Relaxed structures: P-6m2 TaN(10-10) on C2/c Y2SiO5(10-1)

10 cells of TaN(10-10) on 1 of Y2SiO5(10-1), with [2-423] along [010]; the film is strained by +2.7% and −3.5% in the plane and +0.3% along its normal. The learned potential PET-MAD placed the film on the substrate, for up to three pairs of terminations. DFT then relaxed up to 6 Å on each side of the interface, with the rest of the substrate held and the rest of the film rigid, and the same atoms of each slab alone.

The interface (50 N, 80 O, 16 Si, 50 Ta and 32 Y atoms), relaxed in r2SCAN+rVV10:
228
Lattice="6.704 0 0 0 12.4875 0 0 0 46.08" pbc="T T F"
O 2.984 3.178 6.933
O 0.395 9.418 6.908
O 1.784 0.654 7.07
O 1.585 6.897 7.073
Y 1.71 4.808 7.633
Y 1.655 11.051 7.627
Si 2.59 1.858 7.783
Si 0.768 8.102 7.772
O 6.327 4.35 7.863
O 3.739 10.589 7.864
O 3.911 1.316 8.62
Y 5.967 2.315 8.577
O 6.143 7.563 8.598
Y 4.083 8.552 8.579
O 1.522 2.506 8.897
O 1.824 8.751 8.898
O 6.327 0.091 9.265
O 3.731 6.327 9.265
Y 5.83 5.545 9.668
Y 4.233 11.784 9.673
O 1.383 5.298 9.845
O 1.971 11.54 9.842
O 5.968 3.351 10.459
Si 2.751 5.924 10.505
O 4.085 9.591 10.461
Si 0.605 12.168 10.501
Y 1.646 3.095 11.036
Y 1.706 9.342 11.035
O 3.372 4.613 11.24
O 6.68 10.858 11.232
O 0.918 0.916 11.472
O 2.44 7.162 11.471
O 5.743 5.852 11.989
O 4.314 12.095 11.991
O 3.344 2.121 12.277
O 0.009 8.365 12.277
Y 5.062 3.652 12.467
Y 4.994 9.896 12.467
O 0.649 3.321 12.948
O 2.703 9.565 12.948
Si 3.963 0.807 13.019
Si 6.093 7.051 13.019
Y 0.849 1.166 13.691
Y 2.503 7.409 13.691
O 5.29 1.431 13.763
O 4.766 7.675 13.763
O 2.914 0.32 14.165
O 0.438 6.564 14.165
O 2.914 5.276 14.365
O 0.438 11.52 14.365
O 5.29 4.165 14.768
Y 0.849 4.43 14.84
O 4.766 10.408 14.768
Y 2.503 10.674 14.84
Si 3.963 4.789 15.512
Si 6.093 11.032 15.512
O 0.649 2.274 15.583
O 2.703 8.518 15.583
Y 5.062 1.943 16.063
Y 4.994 8.187 16.063
O 3.344 3.474 16.254
O 0.009 9.718 16.254
O 4.334 6.005 16.505
O 5.722 12.249 16.505
O 0.982 4.715 17.092
O 2.37 10.959 17.092
O 3.361 1.002 17.343
O 6.695 7.246 17.343
Y 1.642 2.533 17.534
Y 1.71 8.777 17.534
O 6.055 2.202 18.014
O 4.001 8.446 18.014
Si 0.611 5.932 18.085
Si 2.741 12.175 18.085
Y 5.855 0.046 18.757
O 1.414 0.312 18.829
Y 4.201 6.29 18.757
O 1.938 6.556 18.829
O 6.266 5.444 19.232
O 3.79 11.688 19.232
O 3.79 4.157 19.431
O 6.266 10.4 19.431
O 1.414 3.046 19.834
O 1.938 9.289 19.834
Y 5.855 3.311 19.906
Y 4.201 9.555 19.906
O 6.055 1.155 20.649
Si 2.741 3.669 20.578
O 4.001 7.399 20.649
Si 0.611 9.913 20.578
Y 1.642 0.824 21.129
Y 1.71 7.068 21.129
O 3.368 2.341 21.31
O 6.678 8.607 21.317
O 2.4 4.865 21.611
O 0.98 11.14 21.567
O 5.813 3.525 22.108
O 4.189 9.775 22.155
O 6.699 6.098 22.291
Y 5.071 1.348 22.54
O 3.24 12.317 22.522
Y 4.972 7.604 22.561
Si 6.129 4.78 23.046
O 0.743 1.234 23.156
O 2.628 7.321 23.17
Si 4.018 11.016 23.152
O 5.443 11.671 23.613
O 4.759 5.369 23.723
Y 2.527 5.152 23.947
Y 1.067 11.559 23.866
O 0.398 4.398 24.303
O 3.197 10.662 24.537
O 5.107 1.947 24.641
O 0.597 9.528 24.571
O 4.887 8.167 24.755
Y 0.626 2.215 25.135
O 2.774 3.145 25.139
Y 2.541 8.282 25.13
Si 6.202 8.791 25.515
O 0.376 0.108 25.692
O 3.154 6.258 25.706
Si 4.15 2.597 25.813
Y 5.258 5.886 25.921
O 0.331 7.441 25.923
Y 5.033 11.982 25.892
O 5.18 3.683 26.496
O 5.562 9.878 26.562
O 3.91 1.246 26.692
N 6.136 1.826 28.318
N 0.707 4.365 28.3
N 4.727 5.658 28.298
N 3.34 9.293 28.284
N 4.722 11.819 28.277
N 1.999 0.579 28.408
N 3.302 3.134 28.356
N 2.03 6.852 28.404
N 6.066 8.02 28.431
N 0.759 10.578 28.363
Ta 5.421 9.927 28.748
Ta 4.019 1.222 28.831
Ta 5.381 3.715 28.819
Ta 1.36 2.473 28.993
Ta 2.697 4.977 28.961
Ta 0.062 6.209 29.029
Ta 4.038 7.473 29.029
Ta 1.374 8.699 29.004
Ta 2.696 11.192 28.979
Ta 0.052 12.46 28.98
N 4.72 2.465 30.645
N 0.69 1.218 30.719
N 2.033 3.716 30.714
N 6.052 4.954 30.693
N 3.387 6.207 30.72
N 0.699 7.466 30.747
N 4.713 8.716 30.709
N 2.049 9.96 30.716
N 6.064 11.21 30.686
N 3.39 12.453 30.685
Ta 5.385 0.596 31.535
Ta 2.718 1.836 31.544
Ta 0.015 3.093 31.544
Ta 4.058 4.327 31.535
Ta 4.061 10.583 31.541
Ta 1.369 5.583 31.566
Ta 5.388 6.836 31.567
Ta 2.712 8.085 31.569
Ta 0.014 9.345 31.551
Ta 1.369 11.832 31.556
N 2.039 0.592 33.249
N 6.062 1.841 33.249
N 3.38 3.09 33.249
N 0.699 4.338 33.249
N 4.721 5.587 33.249
N 2.039 6.836 33.249
N 6.062 8.085 33.249
N 3.38 9.334 33.249
N 0.699 10.582 33.249
N 4.721 11.831 33.249
Ta 4.048 1.216 34.102
Ta 1.367 2.465 34.102
Ta 5.389 3.714 34.102
Ta 2.707 4.963 34.102
Ta 0.026 6.211 34.102
Ta 4.048 7.46 34.102
Ta 1.367 8.709 34.102
Ta 5.389 9.958 34.102
Ta 2.707 11.206 34.102
Ta 0.026 12.455 34.102
N 0.694 1.217 35.784
N 4.717 2.465 35.784
N 2.035 3.714 35.784
N 6.057 4.963 35.784
N 3.376 6.212 35.784
N 0.694 7.46 35.784
N 4.717 8.709 35.784
N 2.035 9.958 35.784
N 6.057 11.207 35.784
N 3.376 12.455 35.784
Ta 5.39 0.592 36.64
Ta 2.708 1.841 36.64
Ta 0.027 3.09 36.64
Ta 4.049 4.338 36.64
Ta 1.368 5.587 36.64
Ta 5.39 6.836 36.64
Ta 2.708 8.085 36.64
Ta 0.027 9.334 36.64
Ta 4.049 10.582 36.64
Ta 1.368 11.831 36.64
N 2.037 0.593 38.32
N 6.059 1.841 38.32
N 3.377 3.09 38.32
N 0.696 4.339 38.32
N 4.718 5.588 38.32
N 2.037 6.836 38.32
N 6.059 8.085 38.32
N 3.377 9.334 38.32
N 0.696 10.583 38.32
N 4.718 11.831 38.32
Ta 4.05 1.22 39.171
Ta 1.368 2.468 39.171
Ta 5.39 3.717 39.171
Ta 2.709 4.966 39.171
Ta 0.027 6.214 39.171
Ta 4.05 7.463 39.171
Ta 1.368 8.712 39.171
Ta 5.39 9.961 39.171
Ta 2.709 11.21 39.171
Ta 0.027 12.458 39.171

The strained slab of P-6m2 TaN(10-10) alone (50 N and 50 Ta atoms), relaxed in r2SCAN+rVV10:
100
Lattice="6.704 0 0 0 12.4875 0 0 0 24" pbc="T T F"
N 2.031 0.578 6.592
N 6.053 1.826 6.592
N 3.372 3.075 6.592
N 0.69 4.324 6.593
N 4.713 5.573 6.593
N 2.031 6.821 6.593
N 6.053 8.07 6.592
N 3.372 9.319 6.592
N 0.69 10.568 6.592
N 4.713 11.816 6.593
Ta 4.042 1.202 7.199
Ta 1.361 2.451 7.199
Ta 5.383 3.7 7.199
Ta 2.702 4.948 7.199
Ta 0.02 6.197 7.199
Ta 4.042 7.446 7.199
Ta 1.361 8.695 7.199
Ta 5.383 9.943 7.199
Ta 2.702 11.192 7.199
Ta 0.02 12.441 7.199
N 0.691 1.202 8.949
N 4.713 2.451 8.949
N 2.031 3.699 8.949
N 6.054 4.948 8.949
N 3.372 6.197 8.949
N 0.691 7.446 8.949
N 4.713 8.694 8.949
N 2.031 9.943 8.949
N 6.054 11.192 8.949
N 3.372 12.441 8.949
Ta 5.384 0.577 9.796
Ta 2.702 1.826 9.796
Ta 0.02 3.075 9.796
Ta 4.043 4.324 9.796
Ta 1.361 5.572 9.796
Ta 5.384 6.821 9.796
Ta 2.702 8.07 9.796
Ta 0.02 9.319 9.796
Ta 4.043 10.567 9.796
Ta 1.361 11.816 9.796
N 2.032 0.577 11.494
N 6.054 1.826 11.494
N 3.373 3.075 11.494
N 0.691 4.324 11.494
N 4.714 5.572 11.494
N 2.032 6.821 11.494
N 6.054 8.07 11.494
N 3.373 9.319 11.494
N 0.691 10.567 11.494
N 4.714 11.816 11.494
Ta 4.041 1.202 12.348
Ta 1.359 2.45 12.348
Ta 5.381 3.699 12.348
Ta 2.7 4.948 12.348
Ta 0.018 6.197 12.348
Ta 4.041 7.446 12.348
Ta 1.359 8.694 12.348
Ta 5.381 9.943 12.348
Ta 2.7 11.192 12.348
Ta 0.018 12.44 12.348
N 0.687 1.202 14.029
N 4.709 2.451 14.029
N 2.028 3.699 14.029
N 6.05 4.948 14.029
N 3.368 6.197 14.029
N 0.687 7.446 14.029
N 4.709 8.694 14.029
N 2.028 9.943 14.029
N 6.05 11.192 14.029
N 3.368 12.441 14.029
Ta 5.383 0.577 14.885
Ta 2.701 1.826 14.885
Ta 0.019 3.075 14.885
Ta 4.042 4.324 14.885
Ta 1.36 5.572 14.885
Ta 5.383 6.821 14.885
Ta 2.701 8.07 14.885
Ta 0.019 9.319 14.885
Ta 4.042 10.567 14.885
Ta 1.36 11.816 14.885
N 2.029 0.578 16.565
N 6.052 1.827 16.565
N 3.37 3.075 16.565
N 0.688 4.324 16.565
N 4.711 5.573 16.565
N 2.029 6.822 16.565
N 6.052 8.07 16.565
N 3.37 9.319 16.565
N 0.688 10.568 16.565
N 4.711 11.817 16.565
Ta 4.042 1.205 17.416
Ta 1.361 2.453 17.416
Ta 5.383 3.702 17.416
Ta 2.701 4.951 17.416
Ta 0.02 6.2 17.416
Ta 4.042 7.448 17.416
Ta 1.361 8.697 17.416
Ta 5.383 9.946 17.416
Ta 2.701 11.195 17.416
Ta 0.02 12.443 17.416

The interface (50 N, 80 O, 16 Si, 50 Ta and 32 Y atoms), relaxed in r2SCAN+rVV10:
228
Lattice="6.704 0 0 0 12.4875 0 0 0 46.08" pbc="T T F"
O 3.948 6.205 6.532
O 6.107 12.444 6.534
O 1.373 5.324 6.971
O 1.976 11.562 6.968
Y 5.903 5.537 7.119
Y 4.15 11.778 7.115
Si 2.784 5.902 7.6
Si 0.568 12.144 7.601
O 6 3.556 7.724
O 4.055 9.799 7.726
Y 1.461 3.179 8.232
Y 1.892 9.421 8.232
O 0.897 0.965 8.54
O 3.217 4.616 8.54
O 2.464 7.208 8.542
O 0.14 10.86 8.547
O 5.678 5.846 9.258
O 4.377 12.091 9.254
O 3.307 2.072 9.373
O 0.044 8.314 9.374
Y 4.96 3.655 9.652
Y 5.098 9.901 9.652
Si 3.933 0.823 10.204
O 0.611 3.321 10.163
Si 6.122 7.066 10.208
O 2.741 9.565 10.163
Y 0.798 1.146 10.83
Y 2.554 7.391 10.831
O 5.234 1.468 10.964
O 4.821 7.712 10.966
O 2.868 0.327 11.323
O 0.482 6.572 11.33
O 2.921 5.271 11.566
O 0.429 11.515 11.565
O 5.29 4.165 11.968
Y 0.849 4.43 12.041
O 4.766 10.408 11.968
Y 2.503 10.674 12.041
Si 3.963 4.789 12.712
Si 6.093 11.032 12.712
O 0.649 2.274 12.783
O 2.703 8.518 12.783
Y 5.062 1.943 13.264
Y 4.994 8.187 13.264
O 3.344 3.474 13.455
O 0.009 9.718 13.455
O 4.334 6.005 13.705
O 5.722 12.249 13.705
O 0.982 4.715 14.292
O 2.37 10.959 14.292
O 3.361 1.002 14.543
O 6.695 7.246 14.543
Y 1.642 2.533 14.734
Y 1.71 8.777 14.734
O 6.055 2.202 15.215
O 4.001 8.446 15.215
Si 0.611 5.932 15.286
Si 2.741 12.175 15.286
Y 5.855 0.046 15.957
O 1.414 0.312 16.03
Y 4.201 6.29 15.957
O 1.938 6.556 16.03
O 6.266 5.444 16.432
O 3.79 11.688 16.432
O 3.79 4.157 16.632
O 6.266 10.4 16.632
O 1.414 3.046 17.035
O 1.938 9.289 17.035
Y 5.855 3.311 17.107
Y 4.201 9.555 17.107
O 6.055 1.155 17.85
Si 2.741 3.669 17.779
O 4.001 7.399 17.85
Si 0.611 9.913 17.779
Y 1.642 0.824 18.33
Y 1.71 7.068 18.33
O 3.361 2.355 18.521
O 6.695 8.599 18.521
O 2.37 4.886 18.772
O 0.982 11.13 18.772
O 5.722 3.596 19.359
O 4.334 9.84 19.359
O 0.009 6.127 19.609
O 3.344 12.37 19.609
Y 5.062 1.414 19.801
Y 4.994 7.658 19.801
O 0.649 1.083 20.281
O 2.703 7.327 20.281
Si 6.093 4.812 20.352
Si 3.963 11.056 20.352
Y 2.508 5.189 21.029
Y 0.845 11.385 21.015
O 4.764 5.439 21.087
O 5.296 11.674 21.078
O 0.43 4.354 21.518
O 2.929 10.561 21.505
O 2.92 3.076 21.753
O 0.487 9.277 21.785
O 5.271 1.927 22.095
Y 0.846 2.198 22.116
O 4.823 8.13 22.143
Y 2.551 8.451 22.271
O 0.654 0.017 22.867
Si 3.971 2.559 22.889
O 2.715 6.286 22.941
Si 6.131 8.776 22.917
Y 5.065 5.953 23.389
Y 5.008 12.197 23.389
O 3.355 1.254 23.644
O 0.074 7.48 23.676
O 4.408 3.759 23.881
O 5.7 9.984 23.886
O 1.032 2.452 24.278
O 2.461 8.688 24.622
O 3.329 11.246 24.647
Y 1.517 0.223 24.798
O 6.649 4.983 24.825
Y 1.876 6.487 24.916
Si 0.749 3.649 25.295
O 4.062 6.194 25.311
O 6.028 12.465 25.279
Si 2.709 10.015 25.545
O 2.132 4.276 25.852
O 1.294 10.676 26.029
Y 4.339 4.311 26.063
Y 5.8 10.55 26.074
O 6.404 2.877 26.339
O 3.776 9.777 26.756
Ta 6.469 2.417 28.203
N 4.439 1.801 28.449
N 0.442 0.542 28.514
N 1.759 3.01 28.493
N 5.716 4.294 28.525
N 3.107 5.457 28.546
N 5.83 10.55 28.493
N 3.116 11.828 28.547
N 0.441 6.719 28.579
N 4.481 7.942 28.589
N 1.728 9.209 28.572
Ta 3.765 9.867 28.969
Ta 2.448 1.142 29.183
Ta 5.101 6.14 29.248
Ta 2.43 7.361 29.215
Ta 6.463 8.615 29.216
Ta 1.132 11.128 29.177
Ta 3.749 3.625 29.261
Ta 1.069 4.852 29.269
Ta 5.131 12.43 29.252
N 3.091 2.376 30.922
N 1.763 6.122 30.943
N 5.79 7.387 30.947
N 3.101 8.63 30.908
N 0.423 9.886 30.917
N 4.457 11.139 30.899
N 1.754 12.397 30.906
N 5.733 1.09 31.012
N 0.463 3.68 31.031
N 4.444 4.859 30.951
Ta 3.775 0.505 31.784
Ta 1.057 1.775 31.783
Ta 5.145 2.99 31.785
Ta 2.429 4.258 31.801
Ta 6.461 5.507 31.804
Ta 3.771 6.763 31.788
Ta 1.095 8.011 31.778
Ta 5.104 9.263 31.757
Ta 2.44 10.501 31.754
Ta 6.448 11.749 31.781
N 0.421 0.513 33.477
N 4.443 1.762 33.477
N 1.761 3.011 33.477
N 5.784 4.26 33.477
N 3.102 5.508 33.477
N 0.421 6.757 33.477
N 4.443 8.006 33.477
N 1.761 9.255 33.477
N 5.784 10.503 33.477
N 3.102 11.752 33.477
Ta 2.429 1.138 34.33
Ta 6.452 2.386 34.33
Ta 3.77 3.635 34.33
Ta 1.088 4.884 34.33
Ta 5.111 6.133 34.33
Ta 2.429 7.381 34.33
Ta 6.452 8.63 34.33
Ta 3.77 9.879 34.33
Ta 1.088 11.128 34.33
Ta 5.111 12.376 34.33
N 5.779 1.138 36.012
N 3.098 2.386 36.012
N 0.416 3.635 36.012
N 4.439 4.884 36.012
N 1.757 6.133 36.012
N 5.779 7.381 36.012
N 3.098 8.63 36.012
N 0.416 9.879 36.012
N 4.439 11.128 36.012
N 1.757 12.376 36.012
Ta 3.771 0.513 36.868
Ta 1.089 1.762 36.868
Ta 5.112 3.011 36.868
Ta 2.43 4.26 36.868
Ta 6.453 5.508 36.868
Ta 3.771 6.757 36.868
Ta 1.089 8.006 36.868
Ta 5.112 9.255 36.868
Ta 2.43 10.503 36.868
Ta 6.453 11.752 36.868
N 0.418 0.514 38.548
N 4.44 1.762 38.548
N 1.758 3.011 38.548
N 5.781 4.26 38.548
N 3.099 5.509 38.548
N 0.418 6.757 38.548
N 4.44 8.006 38.548
N 1.758 9.255 38.548
N 5.781 10.504 38.548
N 3.099 11.752 38.548
Ta 2.431 1.141 39.399
Ta 6.453 2.389 39.399
Ta 3.772 3.638 39.399
Ta 1.09 4.887 39.399
Ta 5.112 6.136 39.399
Ta 2.431 7.384 39.399
Ta 6.453 8.633 39.399
Ta 3.772 9.882 39.399
Ta 1.09 11.131 39.399
Ta 5.112 12.379 39.399
